Relaxed crystal structures

Li2SnS3 (Cmc21), relaxed in PBE:
{"group": "Cmc2_1", "cell": {"a": 12.138, "b": 6.976, "c": 6.469}, "sites": [["Li", "8b", 0.1708, 0.3421, 0], ["Sn", "4a", 0, 0.1778, 0.4815], ["S", "8b", 0.1658, 0.3275, 0.3759], ["S", "4a", 0, 0.1644, 0.8706]]}

Li3SbS4 (P-43m), relaxed in PBE:
{"group": "P-43m", "cell": {"a": 6.179}, "sites": [["Sb", "1a", 0, 0, 0], ["Li", "3d", 0.5, 0, 0], ["S", "4e", 0.2193, 0.2193, 0.2193]]}

Li3TaS4 (P-43m), relaxed in PBE:
{"group": "P-43m", "cell": {"a": 6.106}, "sites": [["Ta", "1a", 0, 0, 0], ["Li", "3d", 0.5, 0, 0], ["S", "4e", 0.2156, 0.2156, 0.2156]]}

LiScS2 (I41/amd), relaxed in PBE:
{"group": "I4_1/amd", "origin": 1, "cell": {"a": 5.172, "c": 10.695}, "sites": [["Sc", "4a", 0, 0, 0], ["Li", "4b", 0, 0, 0.5], ["S", "8e", 0, 0, 0.24]]}
